Relaxed surfaces of VSc6Ge2S6 (Fm-3m)

Miller indices refer to the conventional cell with roughly a = 10.5 Å. A slab's termination, or an adsorbate's site, needn't be the most stable one. Unless it was free, the lattice is the bulk crystal's, which may come from another functional.

A (100) slab (4 Ge, 12 S, 12 Sc and 2 V atoms), relaxed in r2SCAN with the first 15 atoms held:
30
Lattice="7.4603 0 0 0 7.4603 0 0 0 22.8989" pbc="T T F"
V 0 0 10.174
Sc 3.73 0 10.174
S 1.804 1.804 10.174
S 5.656 1.804 10.174
Sc 0 3.73 10.174
S 1.804 5.656 10.174
S 5.656 5.656 10.174
S 0 0 12.725
Ge 3.73 0 12.811
Sc 1.865 1.865 12.811
Sc 5.595 1.865 12.811
Ge 0 3.73 12.811
Sc 1.865 5.595 12.811
Sc 5.595 5.595 12.811
S 3.73 3.73 12.897
S 3.73 3.73 7.327
Ge 3.73 0 7.405
Ge 0 3.73 7.405
S 0 0 7.557
Sc 1.889 1.889 7.663
Sc 5.572 1.889 7.663
Sc 1.889 5.572 7.663
Sc 5.572 5.572 7.663
V 3.73 3.73 15.261
Sc 3.73 0 15.389
Sc 0 3.73 15.389
S 1.957 1.957 15.46
S 5.503 1.957 15.46
S 1.957 5.503 15.46
S 5.503 5.503 15.46
